Relaxed structures from a DFT study of C on O's site next to interstitial H in In2O3 (Ia-3)

They can include metastable forms and reference structures, such as a clean host or a free molecule. Learned potentials proposed many of the starting structures, and made any amorphous part.

A periodic cell (CHIn64O95, charge +1), relaxed in HSE06:
161
Lattice="-10.1395 0 10.1395 -10.1395 0 -10.1395 0 -10.1395 -10.1395" pbc="T T T"
O -8.866 -9.03 -16.785
O -11.538 -8.979 -16.243
In -10.097 -7.592 -15.551
In -7.57 -9.804 -15.206
O -13.638 -8.941 -14.104
O -9.005 -8.582 -14.021
O -11.246 -6.636 -14.02
O -6.245 -9.014 -13.618
In -14.858 -10.138 -12.698
In -9.789 -10.136 -12.678
In -12.681 -7.599 -12.68
In -7.626 -7.599 -12.699
In -10.494 -5.074 -12.691
O -11.343 -9.028 -11.718
O -8.958 -6.185 -11.716
O -6.213 -6.608 -11.387
O -11.242 -3.513 -11.351
O -8.593 -8.941 -11.265
O -14.099 -8.579 -11.338
O -11.719 -6.267 -11.261
O -3.912 -8.63 -11.14
In -10.164 -7.604 -10.491
In -2.316 -9.88 -10.258
In -12.684 -9.798 -10.152
In -7.648 -5.385 -10.166
In -12.672 -4.72 -10.152
In -5.161 -7.517 -9.862
In -15.202 -7.596 -9.798
In -10.078 -2.566 -9.828
O -6.705 -8.845 -9.112
O -11.579 -1.245 -9.067
O -16.749 -8.94 -9.026
O -1.086 -8.629 -8.975
O -9.076 -6.597 -8.956
O -3.548 -6.417 -8.999
O -13.65 -6.236 -9.021
O -8.561 -3.868 -9.016
O -11.269 -8.573 -8.947
O -14.075 -3.45 -8.927
O -14.005 -9.009 -8.573
O -16.396 -6.165 -8.567
O -6.31 -6.149 -8.597
O -11.32 -3.983 -8.596
O -8.876 -1.12 -8.587
C -3.725 -9.807 -7.817
In -5.789 -10.03 -7.601
In -17.71 -7.604 -7.601
In -12.686 -7.582 -7.606
In -7.7 -7.523 -7.607
In -4.729 -5.114 -7.586
In -14.865 -5.031 -7.618
In -9.809 -5.045 -7.581
In -12.566 -2.546 -7.621
In -7.568 -2.537 -7.604
In -10.4 -0.021 -7.594
In -2.598 -7.811 -7.534
O -13.608 -0.768 -6.872
O -1.234 -6.259 -6.671
O -8.993 -9.02 -6.648
O -11.363 -6.161 -6.625
O -6.252 -3.973 -6.627
O -16.417 -3.936 -6.634
O -16.277 -8.573 -6.255
O -8.99 -3.503 -6.261
O -11.162 -1.6 -6.26
O -11.75 -8.929 -6.171
O -6.367 -8.464 -6.215
O -3.981 -6.668 -6.25
O -14.102 -6.568 -6.25
O -18.716 -6.259 -6.197
O -8.627 -6.241 -6.159
O -3.503 -3.898 -6.191
O -13.654 -3.761 -6.188
O -6.61 -1.2 -6.184
In -10.182 -7.597 -5.4
In -15.251 -2.56 -5.387
In -5.059 -2.547 -5.41
In -12.687 -5.384 -5.065
In -2.53 -5.447 -5.094
In -17.771 -4.73 -5.074
In -7.597 -4.725 -5.06
In -7.657 -9.756 -5.039
In -12.552 -0.311 -5.019
In -15.201 -7.595 -4.716
In -5.095 -7.596 -4.712
In -10.097 -2.548 -4.711
O -16.783 -6.257 -3.974
O -11.706 -3.874 -3.96
O -1.576 -3.886 -3.977
O -14.065 -1.546 -3.989
O -13.641 -8.939 -3.88
O -9.042 -8.551 -3.867
O -11.275 -6.619 -3.86
O -6.646 -6.254 -3.934
O -16.34 -3.503 -3.872
O -6.177 -3.503 -3.865
O -3.956 -1.56 -3.873
O -8.547 -1.192 -3.94
O -6.266 -9.02 -3.5
O -14.022 -6.184 -3.484
O -3.878 -6.181 -3.503
O -8.941 -3.959 -3.489
O -19.091 -3.948 -3.511
O -11.31 -1.144 -3.475
In -15.569 -5.054 -2.553
In -2.538 -2.56 -2.556
In -12.681 -7.583 -2.509
In -7.602 -7.592 -2.521
In -10.485 -5.071 -2.525
In -5.408 -5.064 -2.524
In -12.674 -2.555 -2.542
In -17.75 -2.529 -2.541
In -7.594 -2.541 -2.526
In -4.718 -0.004 -2.504
O -11.289 -8.995 -1.634
O -8.95 -6.181 -1.555
O -14.02 -3.968 -1.574
O -16.388 -1.123 -1.588
O -3.88 -3.946 -1.55
O -6.253 -1.112 -1.549
O -6.184 -6.626 -1.186
O -11.275 -3.532 -1.189
O -19.145 -1.556 -1.214
O -9.041 -1.582 -1.199
O -13.642 -1.204 -1.162
O -8.557 -8.95 -1.12
O -11.713 -6.283 -1.088
O -16.786 -3.868 -1.125
O -6.63 -3.866 -1.097
O -3.469 -1.206 -1.127
In -15.199 -2.55 -0.352
In -10.109 -7.601 -0.332
In -5.075 -2.519 -0.32
In -7.603 -5.407 0.008
In -12.695 -4.781 0.023
In -7.658 -0.356 -0.034
In -17.707 -0.338 -0.007
In -10.171 -2.547 0.339
O -8.618 -3.892 1.108
O -11.739 -1.21 1.105
O -9.006 -6.647 1.202
O -14.102 -3.579 1.184
O -16.277 -1.569 1.187
O -6.294 -1.572 1.186
H -3.736 -0.155 1.331
O -11.363 -3.979 1.567
O -8.976 -1.11 1.574
In -9.839 -5.112 2.525
In -12.688 -2.555 2.536
In -7.656 -2.57 2.519
In -15.531 0 2.535
In -10.524 0 2.533
O -14.006 -1.126 3.505
O -9.048 -3.518 3.866
O -11.269 -1.563 3.873
O -6.596 -1.186 3.987
In -12.682 -0.342 5.085
In -10.158 -2.54 5.402
O -8.573 -1.197 6.157
O -11.33 -1.121 6.64
In -9.768 -0.006 7.582

A periodic cell (CHIn64O95, charge -1), relaxed in HSE06:
161
Lattice="-10.1395 0 10.1395 -10.1395 0 -10.1395 0 -10.1395 -10.1395" pbc="T T T"
In -10.456 -10.136 -17.747
O -8.911 -9.026 -16.769
O -11.654 -8.961 -16.276
In -10.137 -7.613 -15.549
In -7.601 -9.793 -15.21
O -13.651 -8.946 -14.099
O -9.019 -8.569 -14.009
O -11.256 -6.629 -14.017
O -6.268 -9.029 -13.656
In -14.867 -10.138 -12.673
In -9.8 -10.137 -12.685
In -4.725 -10.135 -12.684
In -12.678 -7.605 -12.682
In -7.593 -7.613 -12.659
In -10.481 -5.076 -12.674
O -11.343 -9.026 -11.714
O -8.941 -6.186 -11.703
O -4.012 -8.536 -11.412
O -8.595 -8.952 -11.271
O -14.097 -8.571 -11.335
O -6.184 -6.647 -11.305
O -11.707 -6.269 -11.257
O -11.247 -3.514 -11.339
In -10.141 -7.604 -10.488
In -12.677 -9.791 -10.143
In -2.54 -9.811 -10.146
In -7.591 -5.431 -10.125
In -12.673 -4.726 -10.143
In -15.207 -7.6 -9.796
In -10.127 -2.548 -9.793
In -5.043 -7.663 -9.748
O -16.773 -8.938 -9.03
O -6.739 -8.925 -9.046
O -11.258 -8.571 -8.952
O -13.64 -6.263 -9.027
O -3.523 -6.201 -9.048
O -8.565 -3.881 -9.02
O -11.652 -1.236 -9.032
O -0.968 -8.564 -8.913
O -9.043 -6.629 -8.942
O -14.091 -3.498 -8.946
O -14.015 -9.02 -8.579
O -16.392 -6.179 -8.57
O -6.268 -6.195 -8.555
O -11.335 -3.981 -8.573
O -8.915 -1.12 -8.569
C -3.787 -9.15 -8.497
H -3.221 -9.788 -7.812
In -15.553 -10.133 -7.607
In -10.491 -10.138 -7.607
In -17.741 -7.6 -7.605
In -12.676 -7.604 -7.607
In -7.625 -7.602 -7.601
In -2.529 -7.581 -7.622
In -14.858 -5.068 -7.602
In -9.798 -5.073 -7.6
In -4.727 -5.061 -7.613
In -12.661 -2.541 -7.601
In -7.598 -2.535 -7.604
O -8.97 -9.027 -6.627
O -11.335 -6.193 -6.631
O -1.202 -6.186 -6.642
O -16.406 -3.961 -6.626
O -6.263 -3.95 -6.636
O -14.007 -1.2 -6.564
O -16.313 -8.568 -6.271
O -14.095 -6.647 -6.268
O -9.018 -3.507 -6.261
O -11.233 -1.575 -6.268
O -11.714 -8.947 -6.193
O -6.251 -8.553 -6.227
O -3.97 -6.578 -6.233
O -18.718 -6.264 -6.179
O -8.586 -6.261 -6.174
O -13.635 -3.908 -6.187
O -3.497 -3.853 -6.186
O -6.63 -1.193 -6.183
In -10.148 -7.611 -5.409
In -15.203 -2.553 -5.398
In -5.068 -2.531 -5.419
In -7.616 -9.792 -5.062
In -12.674 -5.424 -5.067
In -2.545 -5.408 -5.069
In -17.744 -4.733 -5.063
In -7.602 -4.727 -5.069
In -12.669 -0.352 -5.065
In -15.205 -7.607 -4.726
In -5.076 -7.601 -4.737
In -10.137 -2.539 -4.726
O -13.638 -8.943 -3.978
O -11.704 -3.88 -3.952
O -1.565 -3.876 -3.959
O -8.573 -1.196 -3.957
O -9.036 -8.575 -3.866
O -11.26 -6.643 -3.871
O -16.776 -6.27 -3.945
O -6.64 -6.259 -3.946
O -16.326 -3.513 -3.867
O -6.184 -3.502 -3.878
O -3.954 -1.567 -3.89
O -14.102 -1.573 -3.843
O -6.266 -9.022 -3.49
O -14.018 -6.177 -3.509
O -3.878 -6.187 -3.488
O -19.085 -3.956 -3.503
O -8.945 -3.956 -3.499
O -11.334 -1.124 -3.5
In -12.687 -7.604 -2.526
In -7.603 -7.605 -2.533
In -15.555 -5.087 -2.514
In -10.484 -5.075 -2.533
In -5.414 -5.068 -2.532
In -17.743 -2.54 -2.53
In -12.677 -2.536 -2.532
In -7.602 -2.533 -2.536
In -2.535 -2.543 -2.544
O -11.348 -9.034 -1.559
O -8.941 -6.186 -1.567
O -14.019 -3.95 -1.569
O -3.875 -3.96 -1.564
O -16.405 -1.117 -1.564
O -6.268 -1.111 -1.573
O -6.185 -6.633 -1.19
O -11.256 -3.501 -1.195
O -19.161 -1.571 -1.195
O -9.033 -1.571 -1.2
O -3.495 -1.212 -1.16
O -8.567 -8.951 -1.123
O -11.696 -6.263 -1.115
O -16.776 -3.879 -1.108
O -6.632 -3.871 -1.118
O -13.643 -1.19 -1.109
In -10.123 -7.607 -0.338
In -15.21 -2.529 -0.345
In -5.062 -2.517 -0.343
In -7.597 -5.404 0.001
In -12.677 -4.713 -0.007
In -17.743 -0.343 0.003
In -7.626 -0.35 -0.006
In -10.144 -2.533 0.347
O -8.581 -3.873 1.113
O -11.712 -1.189 1.112
O -8.992 -6.609 1.192
O -14.096 -3.47 1.196
O -16.318 -1.558 1.195
O -6.239 -1.601 1.177
O -11.333 -3.948 1.568
O -8.966 -1.122 1.571
In -9.799 -5.075 2.531
In -12.677 -2.526 2.532
In -7.616 -2.545 2.537
In -5.472 -0.01 2.527
O -14.014 -1.102 3.496
O -9.029 -3.511 3.879
O -11.254 -1.567 3.875
O -6.645 -1.192 3.947
In -12.677 -0.344 5.064
In -10.139 -2.534 5.413
O -8.572 -1.198 6.188
O -11.33 -1.118 6.63
In -9.803 -0.003 7.613

A periodic cell (CHIn64O95, charge +1), relaxed in DD-r2SCAN (23.2% exact exchange):
161
Lattice="-10.079 0 10.079 -10.079 0 -10.079 0 -10.079 -10.079" pbc="T T T"
O -8.812 -8.981 -16.682
O -11.479 -8.922 -16.152
In -10.035 -7.55 -15.458
In -7.523 -9.747 -15.112
O -13.556 -8.888 -14.026
O -8.952 -8.532 -13.935
O -11.174 -6.601 -13.935
O -6.207 -8.965 -13.534
In -9.731 -10.077 -12.603
In -12.603 -7.557 -12.605
In -7.578 -7.556 -12.621
In -10.428 -5.046 -12.615
O -11.276 -8.979 -11.647
O -8.9 -6.148 -11.645
O -14.016 -8.53 -11.274
O -6.169 -6.574 -11.316
O -11.169 -3.493 -11.284
O -8.54 -8.886 -11.195
O -11.647 -6.233 -11.193
O -3.889 -8.581 -11.074
In -10.101 -7.56 -10.427
In -2.307 -9.82 -10.178
In -12.607 -9.742 -10.091
In -7.598 -5.357 -10.104
In -12.593 -4.694 -10.091
In -5.128 -7.482 -9.795
In -10.014 -2.554 -9.768
In -15.108 -7.552 -9.74
O -6.669 -8.795 -9.054
O -16.648 -8.886 -8.973
O -13.565 -6.204 -8.969
O -8.504 -3.847 -8.961
O -11.505 -1.242 -9.011
O -1.065 -8.573 -8.915
O -11.197 -8.523 -8.891
O -9.022 -6.56 -8.9
O -3.52 -6.38 -8.95
O -13.991 -3.432 -8.872
O -13.917 -8.96 -8.521
O -16.297 -6.127 -8.515
O -6.27 -6.114 -8.541
O -11.252 -3.964 -8.545
O -8.818 -1.113 -8.533
C -3.698 -9.744 -7.816
In -17.602 -7.559 -7.555
In -12.608 -7.539 -7.56
In -7.652 -7.481 -7.559
In -14.774 -5.003 -7.571
In -12.493 -2.532 -7.577
In -7.519 -2.524 -7.557
In -5.751 -9.975 -7.549
In -2.568 -7.753 -7.5
In -4.698 -5.086 -7.539
In -9.748 -5.017 -7.534
In -10.336 -0.022 -7.549
O -13.553 -0.771 -6.842
O -8.934 -8.971 -6.606
O -1.222 -6.217 -6.632
O -11.294 -6.124 -6.584
O -6.215 -3.955 -6.585
O -16.318 -3.917 -6.595
O -16.176 -8.524 -6.218
O -6.321 -8.416 -6.177
O -3.952 -6.636 -6.218
O -14.019 -6.533 -6.213
O -18.599 -6.225 -6.157
O -8.939 -3.481 -6.224
O -11.1 -1.588 -6.224
O -11.678 -8.876 -6.13
O -8.573 -6.208 -6.117
O -3.481 -3.876 -6.149
O -13.568 -3.741 -6.147
O -6.569 -1.197 -6.142
In -10.119 -7.554 -5.365
In -15.155 -2.544 -5.359
In -5.027 -2.534 -5.374
In -2.511 -5.416 -5.063
In -7.611 -9.702 -5.006
In -12.611 -5.353 -5.033
In -17.66 -4.704 -5.042
In -7.551 -4.698 -5.027
In -12.484 -0.312 -4.998
In -15.107 -7.553 -4.687
In -5.061 -7.554 -4.685
In -10.038 -2.533 -4.682
O -16.679 -6.224 -3.951
O -1.565 -3.864 -3.955
O -13.981 -1.538 -3.963
O -13.556 -8.887 -3.858
O -6.603 -6.221 -3.914
O -11.634 -3.85 -3.938
O -8.495 -1.189 -3.918
O -8.99 -8.502 -3.839
O -11.204 -6.582 -3.833
O -16.236 -3.483 -3.847
O -6.136 -3.483 -3.838
O -3.934 -1.553 -3.845
O -6.229 -8.972 -3.477
O -13.934 -6.147 -3.461
O -3.85 -6.143 -3.483
O -18.972 -3.93 -3.489
O -8.884 -3.939 -3.466
O -11.245 -1.134 -3.456
In -12.603 -7.541 -2.489
In -7.554 -7.549 -2.506
In -15.472 -5.027 -2.535
In -10.42 -5.042 -2.509
In -5.373 -5.036 -2.509
In -17.641 -2.517 -2.525
In -12.596 -2.54 -2.528
In -7.547 -2.527 -2.509
In -2.52 -2.545 -2.537
In -14.768 -0.001 -2.543
In -4.687 -0.006 -2.485
O -11.223 -8.947 -1.617
O -13.931 -3.949 -1.564
O -16.289 -1.116 -1.577
O -8.89 -6.142 -1.547
O -3.852 -3.927 -1.54
O -6.218 -1.102 -1.537
O -6.141 -6.588 -1.181
O -11.204 -3.51 -1.183
O -8.989 -1.573 -1.192
O -19.03 -1.55 -1.206
O -13.558 -1.2 -1.151
O -8.502 -8.896 -1.11
O -11.639 -6.248 -1.077
O -16.683 -3.846 -1.114
O -6.588 -3.842 -1.086
O -3.446 -1.203 -1.113
In -10.044 -7.556 -0.33
In -15.105 -2.536 -0.348
In -5.042 -2.505 -0.316
In -7.554 -5.375 0.008
In -12.616 -4.753 0.023
In -7.611 -0.354 -0.031
In -17.599 -0.337 -0.006
In -10.109 -2.533 0.338
O -8.563 -3.867 1.099
O -11.668 -1.205 1.098
O -8.95 -6.608 1.197
O -14.019 -3.559 1.181
O -16.174 -1.561 1.184
O -6.248 -1.564 1.186
H -3.762 -0.185 1.294
O -11.294 -3.958 1.56
O -8.918 -1.102 1.567
In -9.774 -5.08 2.51
In -7.608 -2.555 2.507
In -12.611 -2.541 2.523
In -15.436 -0.002 2.521
In -10.46 -0.001 2.52
O -13.918 -1.119 3.487
O -8.994 -3.498 3.842
O -11.197 -1.556 3.85
O -6.559 -1.182 3.969
In -12.606 -0.341 5.057
In -10.095 -2.527 5.372
O -8.521 -1.195 6.121
O -11.263 -1.113 6.603
In -9.711 -0.008 7.542

A periodic cell (CHIn64O95, charge -1), relaxed in DD-r2SCAN (23.2% exact exchange):
161
Lattice="-10.079 0 10.079 -10.079 0 -10.079 0 -10.079 -10.079" pbc="T T T"
In -10.394 -10.077 -17.64
O -8.857 -8.976 -16.669
O -11.586 -8.904 -16.177
In -10.076 -7.567 -15.456
In -7.555 -9.736 -15.119
O -13.571 -8.891 -14.018
O -8.967 -8.517 -13.923
O -11.185 -6.59 -13.931
O -6.232 -8.978 -13.574
In -14.78 -10.077 -12.597
In -9.743 -10.076 -12.609
In -4.696 -10.075 -12.609
In -12.603 -7.56 -12.606
In -7.547 -7.569 -12.581
In -10.417 -5.047 -12.598
O -11.278 -8.975 -11.644
O -8.885 -6.147 -11.632
O -14.016 -8.519 -11.269
O -3.99 -8.483 -11.348
O -11.177 -3.493 -11.274
O -8.544 -8.898 -11.201
O -6.144 -6.609 -11.237
O -11.638 -6.234 -11.187
In -10.08 -7.559 -10.424
In -2.523 -9.752 -10.088
In -12.602 -9.733 -10.082
In -7.546 -5.399 -10.063
In -12.597 -4.698 -10.082
In -15.117 -7.554 -9.738
In -5.014 -7.619 -9.69
In -10.067 -2.534 -9.735
O -16.674 -8.883 -8.979
O -6.702 -8.869 -8.993
O -13.558 -6.227 -8.976
O -3.502 -6.164 -8.996
O -8.514 -3.857 -8.968
O -11.584 -1.229 -8.983
O -11.189 -8.52 -8.896
O -0.959 -8.512 -8.858
O -8.993 -6.59 -8.886
O -14.011 -3.476 -8.891
O -13.93 -8.969 -8.527
O -6.233 -6.155 -8.502
O -16.297 -6.14 -8.519
O -11.271 -3.958 -8.521
O -8.861 -1.111 -8.516
C -3.767 -9.098 -8.446
H -3.194 -9.727 -7.768
In -15.46 -10.073 -7.561
In -10.428 -10.077 -7.562
In -17.636 -7.555 -7.56
In -12.601 -7.558 -7.562
In -7.58 -7.558 -7.554
In -2.513 -7.535 -7.577
In -14.771 -5.038 -7.557
In -9.74 -5.042 -7.554
In -4.699 -5.03 -7.568
In -12.589 -2.524 -7.557
In -7.553 -2.52 -7.558
O -8.915 -8.977 -6.586
O -11.27 -6.153 -6.592
O -1.196 -6.146 -6.602
O -16.311 -3.942 -6.585
O -6.228 -3.929 -6.596
O -13.928 -1.193 -6.522
O -11.645 -8.891 -6.154
O -16.214 -8.516 -6.236
O -6.212 -8.504 -6.191
O -14.014 -6.608 -6.233
O -3.948 -6.539 -6.199
O -8.968 -3.485 -6.226
O -11.168 -1.565 -6.233
O -18.605 -6.23 -6.14
O -8.535 -6.226 -6.133
O -13.555 -3.882 -6.148
O -3.476 -3.828 -6.145
O -6.591 -1.187 -6.143
In -10.088 -7.566 -5.376
In -15.115 -2.54 -5.363
In -5.037 -2.516 -5.386
In -7.571 -9.735 -5.03
In -12.598 -5.39 -5.037
In -2.529 -5.375 -5.039
In -17.639 -4.707 -5.031
In -7.557 -4.699 -5.039
In -12.597 -0.348 -5.036
In -15.115 -7.561 -4.698
In -5.046 -7.556 -4.71
In -10.078 -2.523 -4.698
O -13.556 -8.887 -3.958
O -16.676 -6.236 -3.922
O -6.6 -6.223 -3.926
O -11.634 -3.854 -3.932
O -1.555 -3.852 -3.937
O -6.145 -3.48 -3.853
O -3.932 -1.558 -3.865
O -8.522 -1.19 -3.936
O -8.984 -8.523 -3.84
O -11.19 -6.602 -3.846
O -16.227 -3.495 -3.839
O -14.023 -1.564 -3.817
O -6.232 -8.971 -3.468
O -13.933 -6.136 -3.488
O -3.852 -6.147 -3.467
O -18.969 -3.936 -3.481
O -8.889 -3.934 -3.479
O -11.27 -1.113 -3.48
In -12.611 -7.557 -2.512
In -7.557 -7.559 -2.519
In -15.462 -5.058 -2.497
In -10.42 -5.044 -2.518
In -5.381 -5.037 -2.517
In -17.638 -2.526 -2.513
In -12.602 -2.52 -2.518
In -7.557 -2.517 -2.521
In -2.519 -2.528 -2.529
O -11.28 -8.98 -1.551
O -8.885 -6.145 -1.559
O -13.933 -3.929 -1.56
O -3.849 -3.938 -1.555
O -16.311 -1.108 -1.554
O -6.232 -1.1 -1.564
O -6.145 -6.593 -1.185
O -11.186 -3.479 -1.19
O -19.05 -1.562 -1.189
O -8.982 -1.562 -1.195
O -3.472 -1.206 -1.152
O -8.515 -8.894 -1.113
O -11.626 -6.227 -1.106
O -16.677 -3.854 -1.097
O -6.592 -3.845 -1.109
O -13.562 -1.185 -1.099
In -10.063 -7.559 -0.337
In -15.12 -2.514 -0.342
In -5.032 -2.499 -0.34
In -7.551 -5.37 0.001
In -12.601 -4.684 -0.007
In -17.638 -0.34 0.003
In -7.58 -0.348 -0.005
In -10.084 -2.518 0.343
O -8.53 -3.848 1.103
O -11.643 -1.184 1.102
O -8.941 -6.57 1.186
O -14.015 -3.449 1.192
O -6.201 -1.594 1.173
O -16.218 -1.549 1.19
O -11.268 -3.927 1.558
O -8.911 -1.113 1.563
In -9.742 -5.045 2.516
In -12.601 -2.511 2.517
In -7.572 -2.531 2.524
In -5.439 -0.014 2.516
O -13.928 -1.092 3.475
O -11.184 -1.557 3.85
O -8.979 -3.491 3.854
O -6.609 -1.19 3.93
In -12.6 -0.342 5.034
In -10.078 -2.52 5.381
O -8.521 -1.193 6.151
O -11.264 -1.108 6.591
In -9.744 -0.003 7.568

A periodic cell (CHIn64O95, charge +1), relaxed in r2SCAN:
161
Lattice="-10.1569 0 10.1569 -10.1569 0 -10.1569 0 -10.1569 -10.1569" pbc="T T T"
O -8.88 -9.047 -16.814
O -11.561 -8.995 -16.272
In -10.111 -7.607 -15.578
In -7.581 -9.822 -15.23
O -13.66 -8.958 -14.132
O -9.019 -8.598 -14.045
O -11.261 -6.653 -14.044
O -6.254 -9.032 -13.639
In -9.805 -10.155 -12.7
In -12.701 -7.615 -12.702
In -7.636 -7.614 -12.72
In -10.51 -5.084 -12.712
O -11.362 -9.047 -11.74
O -8.971 -6.197 -11.737
O -14.124 -8.595 -11.36
O -6.219 -6.624 -11.405
O -11.258 -3.518 -11.37
O -8.605 -8.956 -11.285
O -11.738 -6.28 -11.28
O -3.916 -8.646 -11.16
In -10.18 -7.619 -10.509
In -2.317 -9.901 -10.274
In -12.705 -9.816 -10.169
In -7.657 -5.399 -10.183
In -12.691 -4.729 -10.169
In -5.166 -7.536 -9.873
In -15.226 -7.61 -9.815
In -10.092 -2.574 -9.843
O -6.724 -8.861 -9.13
O -11.598 -1.25 -9.078
O -16.778 -8.956 -9.042
O -11.286 -8.587 -8.962
O -1.084 -8.642 -8.987
O -9.091 -6.61 -8.972
O -3.545 -6.428 -9.014
O -13.669 -6.249 -9.038
O -8.568 -3.878 -9.028
O -14.096 -3.455 -8.941
O -14.027 -9.027 -8.586
O -16.422 -6.176 -8.58
O -6.317 -6.162 -8.607
O -11.336 -3.993 -8.61
O -8.889 -1.124 -8.599
C -3.732 -9.823 -7.842
In -5.801 -10.051 -7.613
In -17.737 -7.617 -7.613
In -12.706 -7.596 -7.619
In -7.712 -7.539 -7.62
In -9.822 -5.056 -7.592
In -4.734 -5.126 -7.597
In -14.888 -5.041 -7.63
In -12.587 -2.554 -7.632
In -7.577 -2.544 -7.616
In -10.415 -0.023 -7.607
In -2.595 -7.822 -7.549
O -13.657 -0.783 -6.876
O -9.006 -9.038 -6.66
O -1.232 -6.272 -6.685
O -11.38 -6.173 -6.637
O -6.261 -3.984 -6.637
O -16.442 -3.944 -6.648
O -16.302 -8.589 -6.265
O -3.984 -6.686 -6.262
O -14.127 -6.585 -6.261
O -9.005 -3.507 -6.271
O -11.185 -1.603 -6.269
O -11.77 -8.946 -6.18
O -6.373 -8.479 -6.225
O -18.742 -6.271 -6.207
O -8.638 -6.255 -6.166
O -3.506 -3.907 -6.198
O -13.671 -3.773 -6.196
O -6.621 -1.205 -6.192
In -10.198 -7.612 -5.408
In -15.271 -2.558 -5.404
In -5.066 -2.554 -5.417
In -2.531 -5.46 -5.102
In -12.708 -5.395 -5.072
In -17.797 -4.738 -5.082
In -7.608 -4.735 -5.067
In -7.67 -9.775 -5.047
In -12.574 -0.315 -5.027
In -15.224 -7.61 -4.723
In -5.101 -7.612 -4.72
In -10.114 -2.554 -4.717
O -16.81 -6.27 -3.982
O -11.724 -3.882 -3.967
O -1.578 -3.895 -3.985
O -14.087 -1.552 -3.991
O -13.66 -8.956 -3.887
O -9.058 -8.566 -3.871
O -11.293 -6.635 -3.865
O -6.656 -6.268 -3.942
O -16.363 -3.506 -3.88
O -6.185 -3.509 -3.869
O -3.964 -1.565 -3.877
O -8.559 -1.197 -3.947
O -6.277 -9.041 -3.504
O -14.044 -6.195 -3.488
O -3.881 -6.192 -3.508
O -19.121 -3.958 -3.515
O -8.953 -3.97 -3.492
O -11.328 -1.149 -3.478
In -15.594 -5.064 -2.557
In -2.541 -2.567 -2.56
In -14.882 -0.002 -2.563
In -12.704 -7.597 -2.509
In -7.613 -7.608 -2.525
In -10.501 -5.082 -2.528
In -5.415 -5.075 -2.528
In -12.695 -2.563 -2.546
In -17.778 -2.536 -2.546
In -7.606 -2.547 -2.529
In -4.725 -0.005 -2.506
O -11.306 -9.011 -1.638
O -8.961 -6.192 -1.559
O -14.041 -3.979 -1.576
O -3.884 -3.955 -1.553
O -16.414 -1.126 -1.591
O -6.264 -1.113 -1.551
O -6.191 -6.641 -1.188
O -11.293 -3.538 -1.19
O -19.177 -1.562 -1.214
O -9.058 -1.588 -1.202
O -13.662 -1.208 -1.161
O -8.568 -8.967 -1.12
O -11.73 -6.295 -1.087
O -16.814 -3.876 -1.126
O -6.641 -3.873 -1.096
O -3.472 -1.212 -1.126
In -15.223 -2.556 -0.351
In -10.123 -7.615 -0.332
In -5.081 -2.524 -0.319
In -7.614 -5.418 0.009
In -12.715 -4.791 0.024
In -7.671 -0.358 -0.034
In -17.735 -0.341 -0.006
In -10.188 -2.553 0.341
O -8.63 -3.899 1.109
O -11.76 -1.214 1.107
O -9.019 -6.662 1.206
O -14.127 -3.585 1.19
O -16.302 -1.574 1.191
O -6.298 -1.578 1.191
H -3.741 -0.168 1.329
O -11.381 -3.988 1.573
O -8.99 -1.112 1.578
In -9.852 -5.12 2.529
In -12.709 -2.561 2.542
In -7.669 -2.574 2.526
In -15.556 -0.001 2.54
In -10.542 -0.001 2.539
O -14.027 -1.129 3.512
O -9.064 -3.525 3.873
O -11.286 -1.568 3.881
O -6.619 -1.191 3.997
In -12.703 -0.343 5.096
In -10.173 -2.546 5.413
O -8.586 -1.202 6.169
O -11.35 -1.124 6.655
In -9.784 -0.009 7.597
